Relaxed point defects in HgZn2Se3 (Cc)

Each is one defect in a periodic cell, named by the atoms that it adds and removes. Nearby atoms may have rearranged, and its site needn't be the most stable one. Unless it was free, the lattice is the bulk crystal's, which may come from another functional.

One Zn vacancy (Hg10Se30Zn19), relaxed in r2SCAN+rVV10:
59
Lattice="-9.4146 0 6.6749 -8.3186 -6.1672 -6.6927 26.0518 0 6.7106" pbc="T T T"
Se -8.262 -4.977 -4.084
Zn -5.941 -5.124 -3.349
Zn 1.163 -5.113 -3.254
Se 0.944 -5.28 -0.86
Se -13.144 -5.16 -0.893
Se -6.023 -5.154 -0.887
Se 8.143 -5.155 -0.859
Se -2.302 -2.972 -0.852
Se 4.803 -2.941 -0.849
Hg -3.481 -5.276 -0.067
Hg 3.383 -5.077 -0.055
Hg -10.648 -5.115 0.004
Hg 10.661 -5.1 -0.008
Zn 0.029 -3.214 -0.023
Zn -7.071 -3.126 0.015
Zn 7.091 -3.132 0.054
Se -3.663 -1.002 2.445
Se 0.097 -3.268 2.469
Se -6.994 -3.219 2.473
Se 7.196 -3.217 2.507
Se 14.275 -3.229 2.498
Se 3.447 -1.004 2.484
Se 10.511 -0.985 2.47
Se -10.586 -5.018 2.643
Se -3.481 -4.984 2.612
Se 3.611 -5.022 2.619
Se 10.702 -4.992 2.642
Hg -1.128 -1.071 3.268
Zn -1.154 -5.217 3.354
Zn 5.933 -5.134 3.37
Zn 13.028 -5.139 3.365
Zn -11.819 -3.037 3.366
Zn -4.703 -3.021 3.367
Zn 2.39 -3.046 3.353
Zn 9.492 -3.012 3.448
Zn 16.582 -2.97 3.384
Hg 13.011 -1.048 3.364
Hg 5.899 -1.078 3.523
Se 5.844 -5.158 5.823
Se 2.504 -2.917 5.819
Se 16.675 -2.94 5.855
Se 9.554 -2.763 5.853
Se -1.091 -1.172 5.944
Se 20.198 -1.163 5.939
Se -8.206 -1.155 6.013
Se 13.092 -1.143 6.01
Se 6.239 -1.22 6.099
Hg 8.417 -4.946 6.599
Zn 4.817 -3.084 6.694
Zn 11.81 -3.129 6.679
Zn -5.864 -1.027 6.698
Zn 1.229 -1.01 6.698
Zn 15.418 -1.021 6.728
Zn 22.523 -1.031 6.696
Se 8.111 -1.013 9.014
Se 11.948 -3.211 9.158
Se 15.299 -1.012 9.179
Hg 10.527 -1.063 9.932
Hg 17.797 -1.061 10.084
